Relaxed point defects in Zn8Te2Se5S (P3m1)

Each is one defect in a periodic cell, named by the atoms that it adds and removes. Nearby atoms may have rearranged, and its site needn't be the most stable one. Unless it was free, the lattice is the bulk crystal's, which may come from another functional.

S in place of one Zn atom (S8Se35Te14Zn55, charge +1, atomic moments summing to 0.6 μB), loosely relaxed in r2SCAN:
112
Lattice="-8.1184 -7.0307 0 -10.148 3.5154 0 -2.0296 3.5154 -26.6416" pbc="T T T"
Te -10.268 -1.07 -24.118
Te -16.108 2.412 -24.139
Te -10.078 5.718 -24.083
Te -14.121 -1.181 -24.004
Te -4.06 2.322 -23.994
Te -12.241 2.367 -23.984
Te -8.161 2.375 -23.991
S -8.109 -2.253 -23.663
Zn -6.137 1.228 -22.852
Zn -12.147 -2.412 -22.819
Zn -14.222 1.099 -22.806
Zn -10.175 1.246 -22.841
Zn -12.167 4.731 -22.848
Zn -7.999 4.714 -22.824
Te -8.124 -2.361 -20.341
Te -12.161 -2.342 -20.262
Te -10.166 1.131 -20.273
Te -6.091 1.135 -20.28
Te -12.151 4.697 -20.278
Te -8.139 4.691 -20.264
Te -14.24 1.179 -20.249
Zn -8.128 2.324 -19.261
Zn -4.063 2.323 -19.254
Zn -14.214 -1.188 -19.235
Zn -10.062 -1.247 -19.197
Zn -6.194 -1.232 -19.194
Zn -18.273 -1.084 -19.193
Zn -12.18 2.341 -19.246
Se -18.265 -1.185 -16.779
Se -14.205 -1.182 -16.808
Se -10.149 -1.174 -16.781
Se -6.091 -1.179 -16.779
Se -12.179 2.338 -16.815
Se -8.118 2.335 -16.825
Se -4.061 2.336 -16.822
Zn -16.232 -2.351 -16.005
Zn -12.175 -2.35 -16.011
Zn -8.119 -2.351 -15.993
Zn -14.201 1.164 -16.005
Zn -10.146 1.179 -16.005
Zn -6.087 1.175 -16.008
Zn -12.181 4.686 -16.01
Se -16.235 -2.345 -13.557
Se -12.183 -2.345 -13.561
Se -14.206 1.168 -13.556
Se -10.148 1.174 -13.554
Se -6.094 1.175 -13.558
Se -2.039 1.168 -13.559
Se -8.122 -2.343 -13.543
Zn -18.273 -1.183 -12.761
Zn -10.159 -1.177 -12.752
Zn -6.09 -1.178 -12.753
Zn -14.208 -1.179 -12.746
Zn -12.18 2.333 -12.749
Zn -8.124 2.345 -12.745
Zn -4.068 2.341 -12.749
S -8.12 -4.693 -10.423
S -14.209 -1.173 -10.411
S -10.149 -1.172 -10.415
S -6.089 -1.174 -10.415
S -12.18 2.341 -10.413
S -8.117 2.343 -10.41
S -4.054 2.341 -10.413
Zn -16.238 -2.336 -9.777
Zn -12.178 -2.341 -9.772
Zn -8.116 -2.349 -9.773
Zn -14.207 1.175 -9.768
Zn -10.15 1.179 -9.773
Zn -6.08 1.175 -9.774
Zn -2.022 1.169 -9.768
Se -16.236 -2.341 -7.307
Se -12.188 -2.34 -7.306
Se -8.121 -2.345 -7.307
Se -14.208 1.172 -7.305
Se -10.145 1.18 -7.31
Se -6.1 1.174 -7.31
Se -2.026 1.174 -7.304
Zn -12.186 -4.697 -6.559
Zn -10.154 -1.17 -6.558
Zn -6.092 -1.175 -6.551
Zn -8.114 -4.693 -6.531
Zn -14.219 -1.172 -6.524
Zn -12.178 2.34 -6.546
Zn -8.124 2.349 -6.528
Se -12.175 -4.688 -4.091
Se -8.116 -4.681 -4.057
Se -14.209 -1.174 -4.051
Se -10.148 -1.164 -4.087
Se -6.088 -1.164 -4.082
Se -12.18 2.347 -4.08
Se -8.117 2.348 -4.057
Zn -10.15 -5.852 -3.325
Zn -16.24 -2.34 -3.281
Zn -12.162 -2.345 -3.33
Zn -8.116 -2.321 -3.324
Zn -4.06 -2.329 -3.322
Zn -10.154 1.181 -3.32
Zn -6.077 1.182 -3.319
Se -10.164 -5.866 -0.842
Se -12.153 -2.358 -0.848
Se -16.247 -2.347 -0.798
Se -8.122 -2.303 -0.84
Se -4.058 -2.309 -0.84
Se -10.167 1.167 -0.835
Se -6.071 1.164 -0.838
Zn -8.154 -4.659 -0.154
Zn -14.183 -1.162 -0.197
Zn -12.181 -4.694 -0.051
Zn -8.12 2.302 -0.11
Zn -10.158 -1.169 -0.031
Zn -6.091 -1.173 -0.033
Zn -2.024 -1.17 -0.032

Se in place of one Zn atom (S7Se36Te14Zn55, charge +2), relaxed in r2SCAN:
112
Lattice="-8.1184 -7.0307 0 -10.148 3.5154 0 -2.0296 3.5154 -26.6416" pbc="T T T"
Te -10.243 -1.126 -24.101
Te -16.13 2.402 -24.101
Te -10.111 5.739 -24.064
Te -14.145 -1.169 -24.022
Te -4.063 2.313 -24.022
Te -12.208 2.362 -24.021
Te -8.156 2.365 -24.021
Se -8.106 -2.283 -23.017
Zn -12.196 -2.425 -22.868
Zn -14.18 1.125 -22.851
Zn -10.166 1.222 -22.891
Zn -6.129 1.247 -22.882
Zn -12.202 4.695 -22.876
Zn -8.013 4.7 -22.878
Te -12.18 -2.355 -20.299
Te -14.218 1.163 -20.286
Te -10.157 1.171 -20.314
Te -6.091 1.172 -20.306
Te -12.185 4.686 -20.303
Te -8.116 4.688 -20.304
Te -8.12 -2.349 -20.092
Zn -18.275 -1.246 -19.192
Zn -14.215 -1.186 -19.217
Zn -10.208 -1.148 -19.195
Zn -6.047 -1.14 -19.187
Zn -12.182 2.339 -19.235
Zn -8.126 2.332 -19.238
Zn -4.061 2.333 -19.22
Se -18.265 -1.184 -16.791
Se -14.202 -1.179 -16.811
Se -10.154 -1.167 -16.793
Se -6.079 -1.171 -16.788
Se -12.175 2.34 -16.823
Se -8.116 2.341 -16.826
Se -4.06 2.339 -16.815
Zn -16.227 -2.345 -15.995
Zn -12.176 -2.349 -15.995
Zn -8.116 -2.343 -15.996
Zn -14.193 1.164 -15.994
Zn -10.143 1.186 -15.996
Zn -6.087 1.181 -15.993
Zn -12.181 4.685 -15.995
Se -16.233 -2.343 -13.562
Se -12.182 -2.344 -13.562
Se -8.121 -2.341 -13.561
Se -14.204 1.17 -13.56
Se -10.146 1.175 -13.56
Se -6.093 1.176 -13.559
Se -2.035 1.169 -13.561
Zn -18.269 -1.179 -12.758
Zn -10.157 -1.175 -12.75
Zn -6.089 -1.178 -12.751
Zn -14.206 -1.176 -12.743
Zn -12.178 2.333 -12.746
Zn -8.123 2.345 -12.742
Zn -4.065 2.341 -12.745
S -8.119 -4.691 -10.427
S -14.208 -1.173 -10.413
S -10.146 -1.172 -10.42
S -6.089 -1.176 -10.42
S -12.179 2.34 -10.417
S -8.117 2.343 -10.412
S -4.053 2.343 -10.415
Zn -16.238 -2.335 -9.779
Zn -12.175 -2.339 -9.775
Zn -8.116 -2.348 -9.776
Zn -14.206 1.175 -9.772
Zn -10.151 1.178 -9.775
Zn -6.079 1.175 -9.779
Zn -2.023 1.168 -9.775
Se -16.237 -2.34 -7.311
Se -12.18 -2.345 -7.31
Se -8.12 -2.343 -7.31
Se -14.207 1.177 -7.31
Se -10.15 1.176 -7.313
Se -6.095 1.171 -7.315
Se -2.033 1.17 -7.311
Zn -12.186 -4.699 -6.566
Zn -8.124 -4.695 -6.564
Zn -14.211 -1.171 -6.565
Zn -10.152 -1.171 -6.566
Zn -6.09 -1.175 -6.561
Zn -12.179 2.34 -6.556
Zn -8.124 2.343 -6.564
Se -12.176 -4.689 -4.081
Se -8.118 -4.682 -4.073
Se -14.206 -1.17 -4.074
Se -10.148 -1.168 -4.079
Se -6.087 -1.165 -4.075
Se -12.178 2.344 -4.073
Se -8.119 2.336 -4.076
Zn -10.146 -5.853 -3.332
Zn -16.234 -2.348 -3.35
Zn -12.171 -2.342 -3.341
Zn -8.115 -2.327 -3.33
Zn -4.059 -2.335 -3.329
Zn -10.151 1.178 -3.323
Zn -6.083 1.183 -3.325
Se -10.165 -5.862 -0.829
Se -16.241 -2.351 -0.832
Se -12.173 -2.345 -0.834
Se -8.124 -2.322 -0.826
Se -4.059 -2.317 -0.825
Se -10.156 1.171 -0.823
Se -6.076 1.172 -0.823
Zn -8.132 -4.683 -0.206
Zn -14.212 -1.163 -0.205
Zn -8.118 2.326 -0.15
Zn -12.183 -4.682 -0.061
Zn -10.161 -1.171 -0.062
Zn -6.095 -1.173 -0.06
Zn -2.023 -1.169 -0.058

Se in place of one Zn atom (S7Se36Te14Zn55, charge +1, atomic moments summing to 0.6 μB), relaxed in r2SCAN:
112
Lattice="-8.1184 -7.0307 0 -10.148 3.5154 0 -2.0296 3.5154 -26.6416" pbc="T T T"
Te -10.268 -1.075 -24.14
Te -16.133 2.414 -24.134
Te -14.149 -1.159 -24.018
Te -12.241 2.431 -24.025
Te -8.152 2.36 -24
Te -4.037 2.376 -24.014
Te -10.098 5.909 -24.042
Zn -10.223 1.25 -22.951
Zn -8.082 4.731 -22.95
Zn -12.17 -2.365 -22.882
Zn -14.195 1.15 -22.892
Zn -6.082 1.239 -22.948
Zn -12.123 4.783 -22.933
Se -8.137 -1.804 -22.747
Te -12.17 -2.363 -20.302
Te -14.221 1.136 -20.308
Te -10.148 1.126 -20.349
Te -6.085 1.116 -20.343
Te -8.108 4.646 -20.339
Te -12.184 4.654 -20.328
Te -8.118 -2.442 -19.986
Zn -14.219 -1.211 -19.251
Zn -12.173 2.296 -19.277
Zn -8.11 2.289 -19.283
Zn -4.068 2.308 -19.264
Zn -18.265 -1.348 -19.171
Zn -10.187 -1.175 -19.189
Zn -6.056 -1.182 -19.188
Se -18.269 -1.221 -16.759
Se -14.214 -1.19 -16.823
Se -10.166 -1.172 -16.775
Se -6.075 -1.18 -16.775
Se -12.176 2.318 -16.842
Se -8.111 2.313 -16.848
Se -4.058 2.326 -16.834
Zn -16.225 -2.383 -16.006
Zn -12.19 -2.361 -16.009
Zn -8.121 -2.354 -16.01
Zn -14.192 1.156 -16.003
Zn -10.144 1.183 -16.005
Zn -6.081 1.173 -16.006
Zn -12.195 4.653 -16.003
Se -16.231 -2.352 -13.563
Se -12.181 -2.355 -13.566
Se -8.122 -2.348 -13.561
Se -14.201 1.158 -13.559
Se -10.146 1.175 -13.56
Se -6.098 1.174 -13.563
Se -2.042 1.161 -13.56
Zn -18.271 -1.188 -12.768
Zn -10.158 -1.178 -12.762
Zn -6.089 -1.181 -12.767
Zn -12.18 2.328 -12.752
Zn -4.071 2.334 -12.751
Zn -14.202 -1.189 -12.75
Zn -8.124 2.343 -12.744
S -8.12 -4.694 -10.432
S -14.208 -1.175 -10.417
S -10.148 -1.174 -10.427
S -6.088 -1.178 -10.431
S -12.18 2.337 -10.42
S -8.117 2.341 -10.413
S -4.054 2.34 -10.418
Zn -16.238 -2.337 -9.778
Zn -12.176 -2.341 -9.772
Zn -8.115 -2.349 -9.778
Zn -14.207 1.173 -9.77
Zn -10.151 1.176 -9.776
Zn -6.079 1.172 -9.777
Zn -2.023 1.165 -9.772
Se -16.237 -2.343 -7.313
Se -12.182 -2.343 -7.31
Se -8.121 -2.343 -7.314
Se -14.208 1.175 -7.31
Se -10.148 1.173 -7.317
Se -6.095 1.168 -7.316
Se -2.029 1.168 -7.31
Zn -12.186 -4.699 -6.553
Zn -8.119 -4.694 -6.545
Zn -14.215 -1.172 -6.538
Zn -10.152 -1.172 -6.548
Zn -6.092 -1.178 -6.54
Zn -12.177 2.335 -6.54
Zn -8.123 2.341 -6.545
Se -12.18 -4.692 -4.085
Se -8.117 -4.685 -4.074
Se -14.205 -1.172 -4.067
Se -10.148 -1.169 -4.079
Se -6.086 -1.167 -4.073
Se -12.177 2.344 -4.075
Se -8.116 2.336 -4.078
Zn -10.15 -5.853 -3.324
Zn -16.235 -2.351 -3.324
Zn -12.167 -2.348 -3.322
Zn -8.115 -2.331 -3.316
Zn -4.056 -2.334 -3.309
Zn -10.148 1.181 -3.309
Zn -6.084 1.181 -3.299
Se -10.166 -5.865 -0.842
Se -16.244 -2.363 -0.844
Se -12.17 -2.349 -0.841
Se -8.117 -2.319 -0.834
Se -4.055 -2.315 -0.826
Se -10.152 1.173 -0.83
Se -6.078 1.166 -0.82
Zn -8.127 -4.687 -0.197
Zn -14.219 -1.17 -0.198
Zn -12.183 -4.687 -0.042
Zn -10.159 -1.171 -0.047
Zn -6.09 -1.173 -0.015
Zn -2.015 -1.17 -0.026
Zn -8.116 2.306 -0.049

Te in place of one Zn atom (S7Se35Te15Zn55, charge +2), loosely relaxed in r2SCAN:
112
Lattice="-8.1184 -7.0307 0 -10.148 3.5154 0 -2.0296 3.5154 -26.6416" pbc="T T T"
Te -10.313 -1.07 -24.165
Te -16.042 2.437 -24.167
Te -10.127 5.665 -24.127
Te -14.199 -1.17 -24.021
Te -8.115 2.325 -24.018
Te -12.191 2.366 -24.024
Te -4.041 2.356 -24.016
Te -8.112 -2.292 -22.952
Zn -12.216 -2.374 -22.882
Zn -14.157 1.125 -22.868
Zn -10.151 1.238 -22.895
Zn -6.078 1.235 -22.885
Zn -12.214 4.691 -22.874
Zn -8.044 4.659 -22.883
Te -12.177 -2.348 -20.305
Te -14.218 1.16 -20.298
Te -10.151 1.169 -20.315
Te -6.091 1.16 -20.304
Te -12.183 4.693 -20.3
Te -8.122 4.688 -20.306
Te -8.121 -2.352 -19.923
Zn -14.216 -1.186 -19.218
Zn -12.183 2.339 -19.24
Zn -8.122 2.334 -19.233
Zn -4.065 2.34 -19.219
Zn -18.271 -1.282 -19.144
Zn -10.241 -1.128 -19.15
Zn -6.01 -1.135 -19.14
Se -14.207 -1.181 -16.809
Se -10.169 -1.158 -16.754
Se -12.175 2.339 -16.824
Se -8.111 2.337 -16.82
Se -4.057 2.342 -16.81
Se -18.269 -1.202 -16.749
Se -6.064 -1.164 -16.747
Zn -16.223 -2.356 -15.979
Zn -12.187 -2.35 -15.976
Zn -8.117 -2.343 -15.993
Zn -14.183 1.159 -15.981
Zn -10.144 1.198 -15.982
Zn -6.08 1.191 -15.975
Zn -12.191 4.673 -15.974
Se -16.233 -2.346 -13.55
Se -8.121 -2.34 -13.557
Se -14.201 1.169 -13.551
Se -12.185 -2.344 -13.547
Se -10.148 1.179 -13.55
Se -6.091 1.177 -13.546
Se -2.038 1.169 -13.546
Zn -18.269 -1.178 -12.756
Zn -14.21 -1.175 -12.738
Zn -10.156 -1.174 -12.748
Zn -6.089 -1.179 -12.748
Zn -12.179 2.336 -12.738
Zn -8.123 2.342 -12.735
Zn -4.065 2.342 -12.738
S -8.119 -4.69 -10.426
S -14.208 -1.173 -10.41
S -10.147 -1.171 -10.419
S -6.09 -1.175 -10.418
S -12.18 2.341 -10.411
S -8.118 2.344 -10.408
S -4.053 2.343 -10.411
Zn -16.238 -2.335 -9.779
Zn -12.175 -2.339 -9.775
Zn -8.117 -2.347 -9.779
Zn -14.207 1.175 -9.772
Zn -10.151 1.179 -9.776
Zn -6.08 1.176 -9.78
Zn -2.022 1.169 -9.775
Se -16.238 -2.34 -7.312
Se -12.18 -2.344 -7.312
Se -8.12 -2.343 -7.315
Se -14.209 1.177 -7.313
Se -10.149 1.175 -7.316
Se -6.096 1.173 -7.318
Se -2.034 1.173 -7.313
Zn -12.188 -4.698 -6.572
Zn -8.124 -4.694 -6.568
Zn -14.211 -1.17 -6.569
Zn -10.152 -1.171 -6.573
Zn -6.092 -1.173 -6.57
Zn -12.179 2.342 -6.571
Zn -8.124 2.343 -6.568
Se -12.177 -4.698 -4.091
Se -8.12 -4.681 -4.078
Se -14.205 -1.171 -4.079
Se -10.147 -1.167 -4.091
Se -6.085 -1.166 -4.088
Se -12.18 2.344 -4.09
Se -8.122 2.336 -4.082
Zn -12.166 -2.351 -3.364
Zn -16.236 -2.347 -3.359
Zn -10.148 -5.857 -3.34
Zn -8.113 -2.323 -3.344
Zn -4.057 -2.333 -3.338
Zn -10.157 1.177 -3.337
Zn -6.087 1.179 -3.336
Se -12.16 -2.355 -0.86
Se -10.176 -5.863 -0.841
Se -16.243 -2.348 -0.84
Se -8.123 -2.31 -0.845
Se -4.06 -2.308 -0.839
Se -10.172 1.166 -0.842
Se -6.072 1.164 -0.84
Zn -14.197 -1.161 -0.261
Zn -8.143 -4.675 -0.247
Zn -8.123 2.315 -0.209
Zn -12.191 -4.684 -0.061
Zn -10.162 -1.171 -0.066
Zn -6.096 -1.174 -0.057
Zn -2.025 -1.166 -0.057

Te in place of one Zn atom (S7Se35Te15Zn55, charge +1, atomic moments summing to 0.6 μB), loosely relaxed in r2SCAN:
112
Lattice="-8.1184 -7.0307 0 -10.148 3.5154 0 -2.0296 3.5154 -26.6416" pbc="T T T"
Te -10.362 -1.054 -24.211
Te -16.057 2.421 -24.188
Te -10.107 5.938 -24.052
Te -14.208 -1.161 -24.017
Te -8.119 2.344 -24.01
Te -12.202 2.443 -24.029
Te -4.028 2.394 -24.025
Zn -10.195 1.243 -22.966
Zn -6.043 1.226 -22.962
Zn -8.131 4.707 -22.952
Zn -12.218 -2.351 -22.899
Zn -14.149 1.157 -22.911
Zn -12.118 4.794 -22.945
Te -8.146 -1.746 -22.608
Te -10.148 1.119 -20.353
Te -12.163 -2.369 -20.312
Te -14.228 1.135 -20.322
Te -6.077 1.116 -20.35
Te -8.11 4.642 -20.337
Te -12.186 4.66 -20.336
Te -8.106 -2.473 -19.782
Zn -14.215 -1.213 -19.26
Zn -12.18 2.297 -19.287
Zn -8.106 2.285 -19.286
Zn -4.067 2.308 -19.261
Zn -10.213 -1.167 -19.152
Zn -18.267 -1.419 -19.123
Zn -6.014 -1.155 -19.14
Se -8.105 2.312 -16.85
Se -14.217 -1.191 -16.829
Se -12.172 2.319 -16.847
Se -4.056 2.326 -16.832
Se -18.269 -1.242 -16.718
Se -10.183 -1.164 -16.739
Se -6.055 -1.175 -16.732
Zn -16.215 -2.39 -15.994
Zn -12.204 -2.365 -16.003
Zn -8.121 -2.355 -16.009
Zn -14.174 1.148 -15.994
Zn -10.139 1.196 -16.001
Zn -6.076 1.182 -15.997
Zn -12.204 4.645 -15.989
Se -16.228 -2.356 -13.554
Se -12.186 -2.355 -13.561
Se -8.123 -2.348 -13.557
Se -14.197 1.157 -13.553
Se -10.147 1.181 -13.557
Se -6.096 1.178 -13.556
Se -2.047 1.161 -13.55
Zn -18.27 -1.188 -12.769
Zn -10.16 -1.175 -12.763
Zn -6.088 -1.18 -12.768
Zn -14.205 -1.188 -12.744
Zn -12.18 2.331 -12.745
Zn -8.124 2.339 -12.738
Zn -4.071 2.336 -12.744
S -8.12 -4.693 -10.433
S -14.208 -1.174 -10.414
S -10.148 -1.173 -10.429
S -6.09 -1.176 -10.432
S -12.182 2.338 -10.415
S -8.118 2.341 -10.41
S -4.054 2.341 -10.414
Zn -16.239 -2.336 -9.778
Zn -12.175 -2.34 -9.774
Zn -8.116 -2.348 -9.782
Zn -14.21 1.175 -9.77
Zn -10.152 1.177 -9.777
Zn -6.08 1.172 -9.778
Zn -2.022 1.167 -9.772
Se -16.238 -2.342 -7.315
Se -12.182 -2.344 -7.314
Se -8.122 -2.344 -7.319
Se -14.21 1.175 -7.313
Se -10.149 1.173 -7.32
Se -6.097 1.168 -7.32
Se -2.031 1.169 -7.312
Zn -12.189 -4.7 -6.561
Zn -10.153 -1.172 -6.556
Zn -6.093 -1.177 -6.55
Zn -8.125 2.34 -6.551
Zn -8.121 -4.694 -6.549
Zn -14.214 -1.173 -6.544
Zn -12.178 2.336 -6.55
Se -12.179 -4.696 -4.094
Se -8.119 -4.684 -4.079
Se -14.203 -1.176 -4.073
Se -10.148 -1.168 -4.089
Se -6.085 -1.165 -4.085
Se -12.177 2.343 -4.087
Se -8.117 2.333 -4.086
Zn -10.151 -5.858 -3.327
Zn -16.235 -2.353 -3.331
Zn -12.162 -2.354 -3.33
Zn -8.113 -2.324 -3.329
Zn -4.058 -2.333 -3.322
Zn -10.15 1.181 -3.318
Zn -6.084 1.181 -3.307
Se -10.177 -5.868 -0.854
Se -16.244 -2.366 -0.855
Se -12.163 -2.36 -0.853
Se -8.117 -2.31 -0.854
Se -4.057 -2.316 -0.843
Se -10.156 1.17 -0.839
Se -6.086 1.165 -0.828
Zn -8.133 -4.682 -0.25
Zn -14.214 -1.174 -0.23
Zn -10.159 -1.171 -0.052
Zn -8.121 2.303 -0.059
Zn -12.192 -4.695 -0.043
Zn -6.09 -1.174 -0.029
Zn -2.018 -1.171 -0.041

Zn in place of one S atom (S6Se35Te14Zn57, charge +2), relaxed in r2SCAN:
112
Lattice="-8.1184 -7.0307 0 -10.148 3.5154 0 -2.0296 3.5154 -26.6416" pbc="T T T"
Zn -14.206 -1.172 -26.618
Zn -10.154 -1.177 -26.62
Zn -16.239 2.33 -26.622
Zn -12.181 2.334 -26.615
Zn -8.123 2.334 -26.62
Zn -4.056 2.337 -26.617
Zn -10.151 5.861 -26.616
Te -14.198 -1.169 -23.989
Te -10.138 -1.172 -23.993
Te -16.229 2.346 -23.996
Te -12.168 2.345 -23.989
Te -8.113 2.346 -23.993
Te -4.052 2.349 -23.991
Te -10.151 5.867 -23.99
Zn -12.164 -2.334 -22.956
Zn -8.107 -2.33 -22.955
Zn -14.2 1.183 -22.959
Zn -10.137 1.175 -22.954
Zn -6.081 1.177 -22.962
Zn -12.172 4.691 -22.958
Zn -8.115 4.698 -22.968
Te -8.122 4.686 -20.353
Te -12.18 -2.346 -20.333
Te -8.128 -2.343 -20.333
Te -14.21 1.172 -20.344
Te -10.156 1.171 -20.331
Te -6.097 1.17 -20.345
Te -12.182 4.688 -20.345
Zn -18.271 -1.184 -19.33
Zn -14.218 -1.177 -19.33
Zn -10.157 -1.177 -19.299
Zn -6.094 -1.178 -19.325
Zn -12.187 2.347 -19.321
Zn -8.123 2.343 -19.326
Zn -4.069 2.328 -19.324
Se -18.267 -1.18 -16.863
Se -14.217 -1.166 -16.864
Se -6.08 -1.165 -16.858
Se -12.18 2.348 -16.855
Se -4.061 2.335 -16.857
Se -8.111 2.352 -16.861
Se -10.142 -1.174 -16.81
Zn -12.206 -2.352 -16.122
Zn -8.079 -2.358 -16.109
Zn -16.238 -2.334 -16.092
Zn -14.203 1.175 -16.095
Zn -10.14 1.21 -16.114
Zn -6.092 1.179 -16.09
Zn -12.174 4.696 -16.089
Se -12.22 -2.365 -13.587
Se -8.087 -2.357 -13.579
Se -16.244 -2.346 -13.602
Se -14.209 1.174 -13.597
Se -10.151 1.214 -13.579
Se -6.092 1.169 -13.598
Se -2.034 1.178 -13.594
Zn -10.157 -1.177 -13.381
Zn -18.273 -1.201 -12.819
Zn -14.244 -1.157 -12.817
Zn -6.071 -1.159 -12.813
Zn -8.094 2.349 -12.814
Zn -4.067 2.306 -12.811
Zn -12.21 2.354 -12.815
S -8.101 -4.741 -10.454
S -14.25 -1.163 -10.451
S -8.079 2.367 -10.453
S -6.017 -1.189 -10.447
S -4.119 2.294 -10.444
S -12.203 2.416 -10.449
Zn -16.232 -2.356 -9.758
Zn -12.619 -2.594 -9.653
Zn -7.683 -2.602 -9.662
Zn -6.113 1.121 -9.715
Zn -14.15 1.182 -9.717
Zn -2.063 1.219 -9.713
Zn -10.149 1.674 -9.667
Zn -10.154 -1.168 -9.575
Se -16.239 -2.344 -7.306
Se -12.178 -2.346 -7.293
Se -8.11 -2.34 -7.301
Se -14.206 1.17 -7.29
Se -10.149 1.175 -7.302
Se -6.092 1.176 -7.289
Se -2.031 1.175 -7.285
Zn -12.177 -4.724 -6.431
Zn -8.123 -4.719 -6.442
Zn -14.239 -1.158 -6.44
Zn -10.144 -1.176 -6.428
Zn -6.06 -1.149 -6.441
Zn -12.207 2.349 -6.442
Zn -8.094 2.355 -6.439
Se -12.172 -4.694 -4.017
Se -8.117 -4.686 -4.027
Se -14.205 -1.178 -4.023
Se -10.141 -1.169 -4.028
Se -6.08 -1.177 -4.025
Se -12.178 2.34 -4.026
Se -8.113 2.345 -4.022
Zn -10.134 -5.86 -3.196
Zn -4.052 -2.35 -3.192
Zn -16.239 -2.336 -3.195
Zn -12.173 -2.344 -3.209
Zn -8.103 -2.344 -3.206
Zn -10.144 1.191 -3.202
Zn -6.085 1.171 -3.193
Se -10.148 -5.86 -0.77
Se -16.242 -2.341 -0.771
Se -12.176 -2.342 -0.78
Se -8.121 -2.344 -0.78
Se -4.058 -2.346 -0.766
Se -10.145 1.168 -0.774
Se -6.089 1.173 -0.766

Zn in place of one S atom (S6Se35Te14Zn57, charge -2), relaxed in r2SCAN:
112
Lattice="-8.1184 -7.0307 0 -10.148 3.5154 0 -2.0296 3.5154 -26.6416" pbc="T T T"
Zn -14.178 -1.154 -26.624
Zn -16.199 2.356 -26.631
Zn -12.147 2.362 -26.636
Te -14.201 -1.163 -23.971
Te -10.147 -1.172 -23.995
Te -16.233 2.344 -23.982
Te -12.177 2.346 -23.985
Te -8.123 2.345 -23.992
Te -4.062 2.352 -23.986
Te -10.156 5.867 -23.991
Zn -12.166 -2.335 -22.924
Zn -8.122 -2.333 -22.937
Zn -14.204 1.188 -22.917
Zn -10.149 1.171 -22.934
Zn -6.095 1.181 -22.938
Zn -12.181 4.696 -22.939
Zn -8.124 4.696 -22.944
Te -12.23 -2.369 -20.316
Te -8.183 -2.361 -20.327
Te -10.212 1.145 -20.323
Te -6.16 1.143 -20.326
Te -14.275 1.174 -20.316
Te -12.219 4.662 -20.329
Te -8.19 4.66 -20.33
Zn -14.282 -1.188 -19.297
Zn -4.119 2.292 -19.288
Zn -18.328 -1.182 -19.238
Zn -10.208 -1.198 -19.237
Zn -6.173 -1.202 -19.226
Zn -12.235 2.314 -19.243
Zn -8.186 2.31 -19.241
Se -14.328 -1.18 -16.882
Se -4.144 2.267 -16.875
Se -18.352 -1.177 -16.813
Se -10.241 -1.207 -16.819
Se -6.211 -1.222 -16.803
Se -12.25 2.306 -16.821
Se -8.21 2.303 -16.817
Zn -12.305 -2.393 -16.143
Zn -16.325 -2.371 -16.004
Zn -6.173 1.132 -16
Zn -14.296 1.157 -16.004
Zn -12.245 4.661 -16.002
Zn -8.245 -2.365 -15.851
Zn -10.239 1.131 -15.918
Se -12.501 -2.507 -13.753
Se -16.4 -2.403 -13.582
Se -6.22 1.06 -13.578
Se -2.116 1.134 -13.58
Se -14.311 1.151 -13.577
Se -10.265 1.022 -13.493
Se -8.369 -2.332 -13.422
Zn -14.38 -1.206 -12.785
Zn -4.195 2.225 -12.784
Zn -6.238 -1.276 -12.677
Zn -18.369 -1.169 -12.695
Zn -12.228 2.303 -12.726
Zn -8.23 2.264 -12.713
Zn -10.784 -1.376 -12.393
S -14.21 -1.098 -10.476
S -4.071 2.295 -10.471
S -8.02 -4.81 -10.389
S -5.949 -1.195 -10.378
S -7.959 2.437 -10.42
S -12.135 2.475 -10.413
Zn -12.028 -2.29 -10.338
Zn -9.817 -1.036 -10.197
Zn -10.064 1.257 -9.853
Zn -16.122 -2.327 -9.787
Zn -6.04 1.133 -9.785
Zn -14.077 1.245 -9.805
Zn -2.001 1.233 -9.792
Zn -8.039 -2.44 -9.729
Se -12.009 -2.256 -7.538
Se -16.101 -2.31 -7.28
Se -14.077 1.219 -7.3
Se -5.978 1.206 -7.281
Se -1.928 1.229 -7.287
Se -7.938 -2.344 -7.172
Se -10.043 1.281 -7.246
Zn -12.068 -4.561 -6.635
Zn -14.021 -1.157 -6.621
Zn -10.021 -1.123 -6.632
Zn -7.993 -4.678 -6.498
Zn -5.948 -1.148 -6.486
Zn -12.07 2.396 -6.511
Zn -8.01 2.377 -6.512
Se -12.096 -4.637 -4.096
Se -14.117 -1.142 -4.084
Se -10.085 -1.135 -4.086
Se -8.045 -4.675 -4.005
Se -5.994 -1.129 -3.995
Se -12.11 2.383 -4.014
Se -8.024 2.381 -4.013
Zn -10.091 -5.814 -3.256
Zn -16.143 -2.299 -3.26
Zn -12.095 -2.304 -3.29
Zn -8.059 -2.3 -3.311
Zn -3.975 -2.325 -3.254
Zn -10.068 1.202 -3.285
Zn -5.986 1.227 -3.259
Se -10.118 -5.837 -0.768
Se -16.195 -2.323 -0.773
Se -12.14 -2.324 -0.79
Se -8.094 -2.321 -0.806
Se -4.035 -2.33 -0.772
Se -10.114 1.192 -0.788
Se -6.046 1.192 -0.775
Zn -8.088 -4.665 -0.001
Zn -6.078 -1.162 -0.001
Zn -2.004 -1.165 0.001
Zn -8.085 2.352 0.001
